Relaxed structures from a DFT study of randomly placed interstitial C atoms in RhAl (Pm-3m); 6.1 per 100 lattice sites

They can include metastable forms, forms that only their symmetry keeps from distorting, and reference structures, such as a clean host or a free molecule. Many lattices were held, and may come from another functional. Learned potentials proposed many of the starting structures, and made any amorphous part.

A periodic cell (106 Al, 13 C and 106 Rh atoms), relaxed in PBEsol with the lattice free:
225
Lattice="0.0006 -12.771 5.8658 2.9432 -6.3765 -11.7136 14.7365 3.1928 2.9318" pbc="T T T"
Al 4.381 -7.763 -10.216
Al 10.355 -4.805 -10.187
Rh 5.881 -9.387 -8.835
Rh 2.889 -9.301 -8.823
Rh 11.804 -6.469 -8.771
Rh 2.904 -6.248 -8.76
Rh 8.868 -6.424 -8.739
Rh 5.912 -6.281 -8.732
C 4.841 -12.684 -7.42
Al 4.372 -10.796 -7.385
Al 7.408 -7.968 -7.355
Al 4.374 -7.797 -7.352
Al 4.515 -14.649 -7.34
Al 7.261 -11.137 -7.279
Al 10.362 -8.063 -7.31
Al 13.308 -8 -7.333
Al 10.357 -5.123 -7.26
Al 7.418 -4.773 -7.256
Al 13.224 -4.792 -7.302
Al 4.437 -4.724 -7.259
Al 16.121 -4.63 -7.32
C 10.357 -3.2 -7.257
Rh 5.844 -9.276 -5.956
Rh 2.994 -12.952 -5.893
Rh 11.796 -12.729 -5.855
Rh 8.873 -9.62 -5.886
Rh 11.851 -9.635 -5.868
Rh 14.789 -9.614 -5.905
Rh 2.905 -9.414 -5.916
Rh 14.705 -6.287 -5.878
Rh 2.926 -6.246 -5.86
Rh 2.946 -16.057 -5.83
Rh 5.912 -16.043 -5.767
Rh 8.862 -12.746 -5.841
Rh 8.876 -6.491 -5.818
Rh 11.804 -6.515 -5.831
Rh 5.889 -6.321 -5.846
Rh 5.912 -3.154 -5.792
Rh 11.802 -3.16 -5.779
Rh 2.963 -3.137 -5.786
Rh 8.881 -3.112 -5.801
Rh 14.664 -3.097 -5.812
Rh 5.831 -13.031 -5.596
C 5.846 -11.069 -5.058
Al 16.243 -7.659 -4.52
Al 10.322 -14.285 -4.354
Al 13.214 -14.325 -4.369
Al 16.225 -11.529 -4.42
Al 4.081 -11.304 -4.373
Al 10.365 -11.166 -4.402
Al 13.281 -11.235 -4.43
C 16.256 -9.585 -4.434
Al 10.348 -8.113 -4.391
Al 13.287 -8.031 -4.415
Al 4.392 -7.919 -4.409
C 7.394 -6.376 -4.384
Al 13.217 -4.831 -4.388
Al 16.134 -4.633 -4.403
Al 13.22 -1.467 -4.355
Al 4.426 -17.531 -4.313
Al 7.433 -17.54 -4.298
Al 4.394 -14.548 -4.313
Al 7.425 -14.425 -4.252
Al 7.61 -11.265 -4.341
Al 7.414 -8.309 -4.341
Al 10.363 -4.829 -4.347
Al 1.482 -4.717 -4.337
Al 4.416 -4.736 -4.346
Al 7.41 -4.461 -4.333
Al 10.355 -1.498 -4.321
Al 16.169 -1.53 -4.34
Rh 5.839 -9.831 -3.086
Rh 14.711 -9.685 -2.987
Rh 2.914 -9.604 -3.004
Rh 2.936 -6.381 -2.983
Rh 5.909 -6.412 -2.96
Rh 14.686 -6.433 -2.959
Rh 2.936 -16.013 -2.864
Rh 8.874 -15.968 -2.851
Rh 11.793 -15.904 -2.887
Rh 14.667 -15.881 -2.897
Rh 17.646 -15.832 -2.887
Rh 2.927 -12.967 -2.93
Rh 8.877 -12.773 -2.881
Rh 14.718 -12.822 -2.908
Rh 11.807 -12.689 -2.909
Rh 8.865 -9.658 -2.888
Rh 11.802 -9.643 -2.922
Rh 11.762 -6.53 -2.941
Rh 8.867 -6.425 -2.908
Rh 11.782 -3.163 -2.922
Rh 5.93 -3.099 -2.854
Rh 8.908 -3.126 -2.897
Rh 14.699 -3.098 -2.922
Rh 5.934 -15.995 -2.836
Rh 5.896 -12.92 -2.83
Rh 2.956 -3.164 -2.819
Al 4.502 -8.122 -1.635
Al 1.494 -11.285 -1.524
Al 4.41 -11.305 -1.525
Al 7.363 -11.289 -1.485
Al 16.205 -11.304 -1.469
Al 13.264 -11.194 -1.458
Al 16.158 -8.392 -1.487
Al 1.378 -8.104 -1.537
Al 13.238 -8.117 -1.483
Al 7.377 -8.034 -1.491
Al 10.304 -8.045 -1.456
C 16.178 -6.465 -1.527
Al 13.173 -5.115 -1.47
Al 7.447 -4.755 -1.454
Al 10.335 -4.828 -1.476
Al 16.194 -4.512 -1.51
C 13.235 -3.179 -1.458
Al 4.436 -14.425 -1.413
Al 7.392 -14.353 -1.396
Al 13.237 -14.283 -1.404
Al 16.151 -14.34 -1.415
Al 10.378 -14.044 -1.398
Al 10.317 -11.155 -1.418
Al 4.39 -5.129 -1.436
Al 7.428 -1.534 -1.417
Al 10.331 -1.53 -1.403
Al 4.433 -1.263 -1.401
Al 1.464 -1.242 -1.429
Al 13.27 -1.238 -1.409
Al 1.441 -5.14 -1.338
C 1.41 -3.21 -1.336
C 4.477 -3.214 -1.328
Rh 5.925 -9.698 -0.16
Rh 2.929 -6.785 -0.183
Rh 2.974 -9.718 -0.12
Rh 5.954 -6.413 -0.093
Rh 2.97 -12.796 -0.012
Rh 5.894 -12.838 0.046
Rh 14.723 -12.754 0.049
Rh 14.709 -9.7 -0.003
Rh 8.815 -9.593 0.006
Rh 11.756 -9.601 0.036
Rh 11.789 -6.524 0.004
Rh 14.713 -6.493 -0.034
Rh 8.897 -6.369 -0.031
Rh 6.061 -3.152 -0.018
Rh 8.942 -3.191 0.015
Rh 11.807 -3.194 0.027
Rh 14.695 -3.218 0.022
Rh 11.768 0.122 0.041
Rh 8.854 -12.751 0.051
Rh 11.797 -12.643 0.075
Rh 2.921 -2.898 0.067
Rh 8.834 -0.013 0.062
Rh 2.964 0.133 0.059
Rh 5.931 0.072 0.069
Rh 14.752 0.089 0.074
C 2.852 -4.912 0.603
Al 4.516 -8.088 1.122
Al 1.522 -11.187 1.416
Al 4.45 -11.229 1.42
C 7.261 -9.524 1.441
Al 1.504 -8.149 1.429
Al 13.256 -8.054 1.449
Al 7.417 -4.766 1.44
Al 10.356 -4.818 1.442
Al 4.641 -4.648 1.406
Al 1.57 -14.291 1.526
Al 4.427 -14.326 1.534
Al 7.383 -14.338 1.524
Al 7.356 -11.439 1.503
Al 16.214 -11.202 1.503
Al 10.257 -11.138 1.509
Al 13.271 -11.133 1.521
Al 10.278 -7.975 1.476
Al 7.375 -7.615 1.481
Al 13.229 -4.903 1.462
Al 1.104 -4.631 1.472
Al 7.412 -1.621 1.489
Al 10.365 -1.599 1.485
Al 13.229 -1.571 1.53
Al 4.472 -1.477 1.5
Al 10.244 1.64 1.517
Al 13.217 1.752 1.493
Rh 2.893 -6.066 2.496
Rh 2.975 -12.678 2.938
Rh 3.015 -9.728 2.902
Rh 14.774 -9.543 2.914
C 3.992 -7.834 2.929
Rh 0.094 -6.502 2.912
Rh 11.773 -6.467 2.92
Rh 14.739 -6.503 2.878
Rh 5.772 -6.325 2.917
Rh 8.841 -6.302 2.94
Rh 14.68 -3.383 2.947
Rh 11.795 -3.262 2.926
Rh 5.922 -3.178 2.929
Rh 8.874 -3.232 2.933
Rh 11.743 0.087 2.928
Rh 14.583 0.168 2.939
Rh 8.831 -12.792 2.981
Rh 5.895 -12.739 2.982
Rh 14.781 -12.682 2.98
Rh 11.769 -12.635 2.986
Rh 5.845 -9.542 2.991
Rh 8.74 -9.493 2.959
Rh 11.739 -9.531 2.962
Al 13.189 -1.552 4.333
Al 1.515 -11.146 4.422
Al 7.285 -11.149 4.447
Al 9.9 -11.115 4.442
C 11.766 -11.075 4.443
Al 10.237 -7.956 4.392
Al 13.266 -7.992 4.37
Al 7.334 -7.901 4.422
Al 13.264 -4.926 4.38
Al 7.354 -4.8 4.372
Al 10.364 -4.818 4.388
Al 4.468 -11.139 4.46
Al 13.629 -11.072 4.457
Al 4.452 -8.003 4.75
Rh 11.782 -6.492 5.841
Rh 14.775 -6.49 5.825
Rh 8.785 -9.485 5.918
Rh 11.74 -9.508 5.873
Rh 14.77 -9.452 5.877
Rh 5.925 -9.569 5.972
Al 13.233 -8.007 7.331

A periodic cell (106 Al, 13 C and 106 Rh atoms), relaxed in PBEsol with the lattice free:
225
Lattice="-2.969 12.5932 5.907 2.9599 -6.3029 11.8229 14.7888 3.1375 -0.0048" pbc="T T T"
Al 4.449 1.547 1.411
Al 1.503 1.559 1.413
Al 7.403 1.553 1.425
Al 10.363 1.624 1.447
Al 7.403 4.674 1.514
Al 10.354 4.703 1.491
Al 13.336 4.721 1.452
Rh 2.991 0.049 2.923
Rh 5.932 -0.009 2.907
Rh 5.927 3.028 2.949
Rh 8.874 3.084 2.929
Rh 11.841 3.167 2.937
Rh 14.825 3.265 2.919
Rh 0.02 3.138 2.981
Rh 2.954 3.077 2.971
Rh 0.038 6.244 3.003
Rh 8.86 6.158 3.005
Rh 11.83 6.213 3.01
Rh 2.971 6.273 3.015
Rh 5.952 6.256 3.014
Al 4.465 -1.533 4.382
Al 1.544 -1.432 4.403
Al 4.443 1.536 4.404
Al 7.399 1.533 4.387
Al 1.497 1.593 4.433
Al 10.38 1.589 4.395
Al 13.353 1.686 4.407
Al 7.363 4.551 4.426
Al 10.339 4.584 4.435
Al 13.357 4.659 4.41
Al 10.202 7.833 4.367
Al -1.401 7.919 4.424
Al 7.339 7.916 4.411
Al 7.345 11.127 4.398
Al 10.378 11.112 4.44
Al 4.446 4.357 4.471
Al 1.492 4.672 4.502
C 4.473 6.27 4.495
Al 13.399 7.831 4.451
Al 1.497 7.873 4.472
Al 4.486 8.185 4.503
C 11.746 7.889 5.623
Rh 5.925 0.027 5.836
Rh 8.91 0.037 5.827
C 8.745 7.9 5.772
Rh 0.016 12.565 5.829
Rh 2.988 0.069 5.884
Rh 11.889 0.1 5.866
Rh 5.918 3.015 5.935
Rh 8.852 2.99 5.902
Rh 0.027 3.089 5.946
Rh 11.86 3.057 5.92
Rh 14.831 3.228 5.916
Rh 0.041 6.33 5.935
Rh 2.975 6.31 5.947
Rh 0.022 9.455 5.917
Rh 2.947 9.48 5.934
Rh 5.932 9.613 5.931
Rh 11.946 9.83 5.941
Rh 2.953 12.577 5.851
Rh 5.894 12.676 5.874
Rh 8.857 12.739 5.906
Rh 11.846 12.713 5.884
Rh 14.869 0.41 5.988
Rh 2.953 3.084 5.969
Rh 8.785 5.883 5.991
Rh 11.929 5.93 5.966
Rh 5.94 6.185 5.956
Rh 8.815 9.926 5.959
Al 7.435 -1.536 7.003
Al 10.264 8.154 7.131
Al 4.439 -1.432 7.267
Al 10.462 -1.443 7.28
Al 13.424 -1.234 7.326
Al 13.321 7.801 7.283
Al 7.381 7.917 7.337
Al -1.419 11.147 7.307
Al 10.339 14.308 7.308
Al 1.554 -1.419 7.393
Al 1.501 1.542 7.428
Al 4.455 1.549 7.398
Al 7.394 1.498 7.375
Al 10.366 1.503 7.389
Al 13.32 1.624 7.439
Al 10.313 4.308 7.418
Al 4.434 4.674 7.427
Al 1.499 4.761 7.38
C 10.346 6.247 7.441
Al 1.485 7.913 7.409
Al 4.5 7.946 7.381
Al 1.49 11.06 7.358
Al 4.441 11.067 7.363
Al 7.382 11.181 7.447
Al 10.401 11.188 7.446
Al 7.316 4.549 7.454
Al 13.39 4.603 7.465
Al -1.437 8.009 7.454
Rh 11.849 9.112 8.743
Rh 11.857 13.009 8.739
Rh 9.101 -2.758 8.842
Rh 5.761 -2.731 8.841
Rh -0.021 6.321 8.829
Rh 5.916 6.308 8.837
Rh 2.995 6.39 8.827
Rh 2.98 9.487 8.827
Rh 5.958 9.505 8.823
Rh 0.013 9.574 8.844
Rh 5.918 12.641 8.826
Rh 2.959 -2.813 8.865
C 7.435 -1.496 8.87
Rh 3.03 0.04 8.881
Rh 8.925 0.04 8.885
Rh 11.863 0.021 8.88
Rh 5.928 0.059 8.884
Rh 14.858 0.056 8.908
Rh 8.816 2.969 8.898
Rh 11.853 3.014 8.919
Rh 14.85 3.049 8.894
Rh 0.024 3.139 8.856
Rh 2.994 3.104 8.875
Rh 5.884 3.054 8.895
Rh 8.798 6.233 8.87
Rh 11.806 6.206 8.896
Rh 8.897 9.513 8.865
Rh 8.912 12.727 8.853
C 11.887 11.054 9.01
Al 4.467 11.034 10.23
Al 4.523 -4.713 10.277
Al 16.305 -1.576 10.29
Al 13.36 -1.54 10.327
C 1.513 3.147 10.33
C 11.815 4.623 10.293
Al 7.284 4.656 10.327
Al 4.443 4.759 10.323
Al 1.511 5.069 10.307
Al 10.287 7.81 10.3
Al 13.358 7.802 10.309
Al 1.453 7.925 10.346
Al 4.463 7.91 10.329
Al 7.402 7.883 10.301
Al 7.467 11.077 10.306
Al 13.424 11.053 10.343
Al 1.502 -1.605 10.436
Al 10.45 -1.488 10.434
Al 1.568 1.221 10.425
Al 4.477 1.499 10.402
Al 7.385 1.505 10.42
Al 10.343 1.507 10.404
Al 13.355 1.489 10.4
Al 9.945 4.618 10.362
Al 13.681 4.585 10.382
Al 10.364 11.046 10.355
Al 4.444 -1.487 10.471
Al 7.427 -1.547 10.734
Rh 5.968 9.512 11.742
C 11.93 11.019 11.658
Rh 2.991 -3.179 11.824
Rh 5.917 -3.152 11.848
Rh 8.919 -3.155 11.841
Rh 11.85 -3.134 11.804
Rh 14.802 -3.111 11.794
Rh 2.999 3.062 11.81
Rh 5.897 3.076 11.821
Rh 11.844 3.06 11.83
Rh 11.84 6.129 11.806
Rh -0.017 6.235 11.848
Rh 8.781 6.24 11.809
Rh 14.847 6.198 11.821
Rh 2.985 6.327 11.823
Rh 5.9 6.265 11.802
Rh 8.857 9.434 11.832
Rh 2.951 9.516 11.752
Rh 0.015 9.597 11.805
Rh 2.998 -0.105 11.926
Rh 14.818 -0.064 11.871
Rh 5.935 -0.004 11.947
Rh 8.912 -0.001 11.947
Rh 11.864 -0.003 11.872
Rh 8.841 3.029 11.869
Rh 14.831 2.969 11.901
Rh 11.885 9.049 11.928
Al 1.502 4.623 13.219
Al 4.44 4.622 13.206
Al 7.401 4.62 13.247
Al 1.558 7.912 13.239
Al 4.445 7.938 13.202
Al 13.313 11.064 13.243
Al 1.499 1.46 13.342
Al 4.449 1.519 13.338
Al 13.356 4.619 13.311
Al 10.32 4.655 13.282
Al 10.318 7.506 13.275
Al 13.338 7.633 13.271
Al 7.356 7.86 13.271
C 10.35 9.444 13.314
Al 7.421 -1.653 13.403
Al 4.478 -1.636 13.372
Al 13.303 1.514 13.401
Al 16.281 1.482 13.385
Al 7.412 1.559 13.37
Al 10.401 1.558 13.389
Rh -0.054 5.91 14.739
Rh 2.942 5.898 14.733
Rh 5.951 5.945 14.734
Rh 14.815 6.17 14.742
C 0.078 7.834 14.669
C 3.098 7.903 14.73
C 5.808 7.91 14.728
Rh 2.988 3.025 14.751
Rh 5.916 3.07 14.77
Rh 14.808 3.131 14.849
Rh 8.903 3.168 14.785
Rh 11.842 3.227 14.8
Rh 8.823 6.249 14.756
Rh 11.833 6.231 14.767
Rh 11.845 9.398 14.801
Rh 8.895 9.467 14.788
Al 1.494 4.612 16.246
Al 13.263 7.811 16.245
Al 7.379 7.89 16.199
Al 10.328 7.857 16.218
Al 4.449 4.617 16.264
Al 7.41 4.703 16.279
Al 4.442 7.893 16.255
Rh 0.023 6.308 17.644

A periodic cell (106 Al, 13 C and 106 Rh atoms), relaxed in PBEsol with the lattice free:
225
Lattice="0.0048 -5.8928 11.7981 -9.5341 8.8496 5.9005 -12.6868 -8.8257 -2.9479" pbc="T T T"
Al -14.311 -7.33 -1.56
Al -11.122 -7.315 -1.462
Rh -13.06 -5.853 -0.083
Rh -9.113 -5.877 -0.08
Rh -12.743 -8.747 0.039
Rh -15.936 -5.835 -0.003
Rh -9.414 -2.958 0.02
Rh -6.282 -2.933 0.035
C -11.09 -5.897 0.069
Al -1.546 -1.477 1.082
C -15.906 -1.453 1.436
Al -14.426 -7.26 1.532
Al -11.1 -7.289 1.547
Al -11.068 -4.452 1.525
Al -17.5 -4.386 1.471
Al -14.364 -4.364 1.481
Al -7.788 -4.366 1.46
Al -4.701 -4.394 1.461
Al -13.984 -1.524 1.475
Al -11.078 -1.532 1.478
Al -4.677 -1.458 1.485
Al -7.921 -1.448 1.489
Al -4.673 1.46 1.492
Rh -9.093 -8.833 2.948
Rh -6.181 -5.835 2.904
Rh -15.975 -2.901 2.949
Rh -9.461 -2.949 2.936
Rh -3.104 -2.913 2.936
Rh -15.875 0.011 2.912
Rh -12.686 -0.008 2.94
Rh -9.581 0.035 2.921
Rh -3.129 0.036 2.94
Rh -19.146 0.072 2.946
Rh -9.551 2.903 2.905
Rh -6.261 2.913 2.935
Rh -12.623 -11.643 2.998
C -11.06 -8.779 2.961
C -11.081 -5.887 2.968
Rh -16.013 -5.813 3.017
Rh -9.036 -5.809 3.011
Rh -12.685 -2.965 2.99
Rh -19.117 -2.897 2.956
Rh -6.27 -2.917 2.955
C -1.543 -1.398 2.95
Rh -6.295 0.016 2.975
Rh -13.017 -8.707 3.074
Rh -13.109 -5.776 3.089
Al -10.986 -7.282 4.444
Al -7.718 -7.349 4.419
Al -17.585 -4.356 4.427
Al -10.995 -4.447 4.409
Al -4.659 -4.395 4.416
Al -14.27 -1.503 4.408
Al -11.107 -1.508 4.398
Al -20.663 -1.356 4.427
Al -17.56 -1.412 4.407
Al -8.252 -1.411 4.412
Al -17.396 1.448 4.353
Al -14.287 1.429 4.376
Al -11.179 1.453 4.403
Al -7.948 1.472 4.407
Al -4.731 1.503 4.449
Al -14.337 4.402 4.406
Al -11.449 4.38 4.387
C -9.544 4.38 4.378
Al -7.635 4.378 4.386
Al -10.997 -10.233 4.453
Al -7.795 -4.357 4.479
Al -14.44 -4.33 4.477
C -6.348 -1.46 4.453
Al -4.436 -1.426 4.464
Al -14.308 -10.155 4.609
Al -14.391 -7.27 4.573
Al -1.642 -1.455 4.819
Rh -15.843 -0.024 5.816
Rh -9.486 5.909 5.826
Rh -12.586 -11.651 5.936
Rh -12.549 -8.768 5.927
Rh -9.347 -8.802 5.886
Rh -12.694 -5.876 5.918
Rh -9.291 -5.898 5.911
Rh -6.248 -5.874 5.924
Rh -16.047 -5.847 5.93
Rh -12.664 -2.97 5.88
Rh -9.475 -2.951 5.907
Rh -19.143 -2.87 5.886
Rh -16.013 -2.932 5.855
Rh -6.283 -2.937 5.938
Rh -12.7 -0.046 5.856
Rh -9.586 0.029 5.915
Rh -6.359 0.022 5.94
Rh -18.974 0.09 5.903
Rh -15.763 2.949 5.856
Rh -12.753 2.92 5.872
Rh -9.576 2.931 5.884
Rh -6.368 2.938 5.917
Rh -12.757 5.898 5.879
Rh -15.955 -8.775 5.985
Rh -3.206 -2.936 5.972
Rh -3.247 0.087 6.022
Al -10.767 -4.514 7.307
Al -17.442 -1.466 7.3
Al -14.332 -1.506 7.291
Al -11.09 -1.512 7.344
Al -14.256 1.444 7.266
Al -17.268 1.505 7.336
Al -11.14 4.462 7.305
Al -14.202 -10.241 7.418
Al -10.983 -10.249 7.394
Al -13.981 -7.43 7.416
Al -10.945 -7.361 7.356
Al -7.843 -7.355 7.425
Al -17.866 -7.289 7.387
C -15.921 -7.312 7.43
Al -17.618 -4.36 7.375
Al -14.629 -4.389 7.353
C -12.697 -4.438 7.371
Al -7.82 -4.42 7.402
Al -4.713 -4.388 7.429
Al -1.519 -3.996 7.443
Al -7.988 -1.507 7.392
Al -20.596 -1.351 7.367
Al -4.762 -1.426 7.444
Al -11.157 1.48 7.355
Al -8.023 1.505 7.359
Al -4.894 1.503 7.419
Al -8.001 4.471 7.366
Al -4.729 -7.372 7.728
Rh -12.673 -14.668 8.771
Rh -9.451 -11.764 8.837
Rh -12.666 -11.723 8.844
Rh -15.96 -2.952 8.83
Rh -12.755 -2.958 8.821
Rh -6.268 -2.966 8.846
Rh -12.693 -0.061 8.765
Rh -15.773 -0.034 8.769
Rh -6.468 -0.009 8.838
Rh -12.652 3.006 8.806
Rh -9.644 3.036 8.818
Rh -6.509 3.021 8.825
Rh -9.511 5.991 8.845
Rh -6.337 -8.856 8.88
Rh -15.925 -8.792 8.888
Rh -12.53 -8.829 8.886
Rh -9.411 -8.823 8.881
Rh -15.965 -5.88 8.899
Rh -12.662 -5.902 8.867
Rh -9.426 -5.93 8.891
Rh -6.259 -5.906 8.904
Rh -19.182 -5.806 8.866
Rh -3.121 -5.838 8.865
Rh -9.547 -2.976 8.853
Rh -19.03 -2.874 8.85
Rh -3.177 -2.854 8.907
Rh -9.652 -0.023 8.857
Al -14.207 1.462 9.921
Al -11.001 -10.327 10.335
Al -7.817 -10.29 10.293
Al -14.312 -10.204 10.279
Al -14.212 -7.377 10.323
Al -17.621 -7.324 10.299
Al -14.365 -4.455 10.313
C -9.475 -4.452 10.347
Al -17.529 -4.403 10.318
Al -4.674 -4.4 10.338
Al -20.643 -4.288 10.331
Al -1.541 -4.319 10.323
Al -14.334 -1.519 10.258
Al -11.202 -1.515 10.319
C -8.054 -0.022 10.262
Al -11.148 1.475 10.302
Al -8.096 1.847 10.322
Al -8.014 4.57 10.346
Al -11.055 -7.393 10.354
Al -7.838 -7.386 10.386
Al -4.725 -7.358 10.387
Al -7.556 -4.516 10.396
Al -11.398 -4.397 10.369
Al -7.877 -1.884 10.38
Al -17.372 -1.474 10.352
Al -4.813 -1.452 10.36
Al -11.108 4.501 10.37
Rh -12.629 -8.885 11.798
Rh -15.921 -8.807 11.76
Rh -15.934 -5.873 11.76
Rh -12.693 -5.919 11.787
Rh -9.511 -5.921 11.834
Rh -3.135 -5.856 11.754
Rh -19.159 -5.827 11.771
Rh -15.911 -2.959 11.781
Rh -12.84 -2.959 11.772
Rh -9.576 -3.025 11.844
Rh -6.207 -2.988 11.841
Rh -19.012 -2.893 11.791
Rh -3.15 -2.883 11.795
Rh -9.563 -0.113 11.761
Rh -15.83 0.016 11.8
Rh -12.765 -0.047 11.761
Rh -6.485 -0.022 11.781
C -14.245 1.495 11.772
Rh -12.709 2.952 11.838
Rh -9.566 3.053 11.834
Rh -6.229 -5.92 11.884
Al -17.826 -7.304 13.249
Al -14.298 -4.461 13.237
Al -17.516 -4.401 13.249
Al -11.212 -1.584 13.232
Al -11.203 -4.436 13.283
Al -7.874 -4.444 13.313
Al -20.631 -4.319 13.274
Al -7.916 -1.586 13.253
Al -17.424 -1.455 13.275
Al -14.342 -1.5 13.276
Al -4.789 -1.425 13.268
Al -11.125 1.095 13.253
Al -8.017 1.484 13.252
C -11.148 2.972 13.255
Rh -15.88 -2.97 14.707
Rh -12.81 -2.984 14.709
Rh -9.501 -0.061 14.683
Rh -6.413 0.01 14.685
Rh -9.535 3.015 14.7
Rh -12.771 -0.048 14.759
Al -11.121 1.465 16.114
Al -7.989 1.523 16.171
